Relaxed structures: Zn0.25Cd0.75Se/Zn0.25Mg0.75Se on InP(001)

Each layer is strained to the substrate's lattice, and an alloy is one quasirandom cell.

A superlattice of the two layers (Cd17Mg17Se48Zn14), relaxed in r2SCAN:
96
Lattice="8.3226 0 0 0 8.3226 0 0 0 35.9352" pbc="T T T"
Cd 4.058 4.17 0.721
Cd 0.088 4.17 0.755
Zn 0.09 8.314 0.782
Cd 4.082 8.313 0.775
Se 6.353 8.304 2.132
Se 6.223 4.179 2.213
Se 1.981 8.314 2.393
Se 2.086 4.167 2.482
Zn 2.056 2.059 3.791
Cd 6.246 2.058 3.753
Zn 2.058 6.261 3.813
Cd 6.249 6.265 3.812
Se 4.053 2.069 5.229
Se 0.093 2.08 5.253
Se 0.11 6.24 5.304
Se 4.039 6.25 5.279
Cd 0.057 0.022 6.894
Cd 4.1 0.021 6.89
Cd 0.049 4.137 6.902
Cd 4.091 4.136 6.891
Se 6.24 0.002 8.428
Se 6.238 4.164 8.449
Se 2.079 0.106 8.584
Se 2.064 4.039 8.607
Zn 2.058 2.056 10.073
Cd 6.266 2.071 10.073
Cd 2.069 6.245 10.059
Cd 6.279 6.258 10.068
Se 4.042 2.091 11.514
Se 0.122 1.975 11.605
Se 4.164 6.227 11.634
Se 0.025 6.351 11.72
Cd 0.062 4.131 13.15
Zn 0.079 0.031 13.151
Cd 4.096 0.034 13.17
Cd 4.072 4.123 13.207
Se 6.365 0.042 14.526
Se 6.248 4.145 14.678
Se 1.972 0.015 14.761
Se 2.044 4.155 14.903
Zn 2.045 2.044 16.212
Cd 6.285 2.039 16.241
Zn 2.045 6.286 16.187
Cd 6.288 6.306 16.175
Se 4.042 2.062 17.647
Se 4.052 6.27 17.61
Se 0.12 6.317 17.722
Se 0.128 2.019 17.756
Mg 0.057 4.179 19.15
Mg 4.093 4.177 19.094
Mg 4.107 8.315 19.133
Zn 0.076 8.32 19.173
Se 6.223 4.176 20.511
Se 6.298 8.313 20.486
Se 2.088 4.172 20.703
Se 2.039 8.318 20.678
Zn 2.062 2.076 22.046
Mg 6.246 2.079 21.97
Mg 6.247 6.249 22.01
Zn 2.063 6.252 22.066
Se 0.031 2.084 23.441
Se 4.117 2.077 23.424
Se 0.043 6.24 23.48
Se 4.107 6.247 23.462
Mg 4.126 0.018 24.944
Mg 0.028 0.018 24.953
Mg 0.028 4.144 24.959
Mg 4.122 4.144 24.951
Se 6.24 4.162 26.414
Se 6.236 8.321 26.399
Se 2.08 0.052 26.485
Se 2.071 4.1 26.503
Zn 2.066 2.062 27.923
Mg 6.239 2.07 27.901
Mg 2.077 6.247 27.929
Mg 6.246 6.251 27.911
Se 4.097 2.093 29.336
Se 0.052 2.031 29.363
Se 4.161 6.223 29.395
Se 0.002 6.294 29.42
Zn 0.029 0.019 30.815
Mg 4.138 0.011 30.826
Mg 0.024 4.15 30.838
Mg 4.13 4.144 30.888
Se 6.308 0.02 32.203
Se 2.015 0.006 32.292
Se 6.264 4.147 32.309
Se 2.048 4.156 32.4
Zn 2.046 2.044 33.722
Zn 2.045 6.278 33.707
Mg 6.299 6.279 33.722
Mg 6.298 2.047 33.759
Se 4.096 6.264 35.049
Se 4.092 2.059 35.075
Se 0.095 1.966 35.226
Se 0.09 6.356 35.202
